Relaxed structures from a DFT study of the gas-phase silylation MoOF4 + SiH4 → MoO(SiH3)F3 + HF

They can include metastable forms and fragments. Learned potentials proposed many of the starting structures.

The products' complex (4 F, 4 H, 1 Mo, 1 O and 1 Si atoms, singlet), relaxed in ωB97X-D3(BJ):
11
pbc="F F F"
Mo 0.201 0.901 0.617
F -0.349 0.674 -1.978
F 0.146 2.527 -0.366
F 1.849 0.478 -0.103
F -1.643 0.785 0.605
O 0.524 0.862 2.227
Si -0.077 -1.623 0.297
H -0.278 1.61 -2.023
H -1.205 -2.07 1.149
H -0.36 -1.873 -1.133
H 1.191 -2.271 0.708
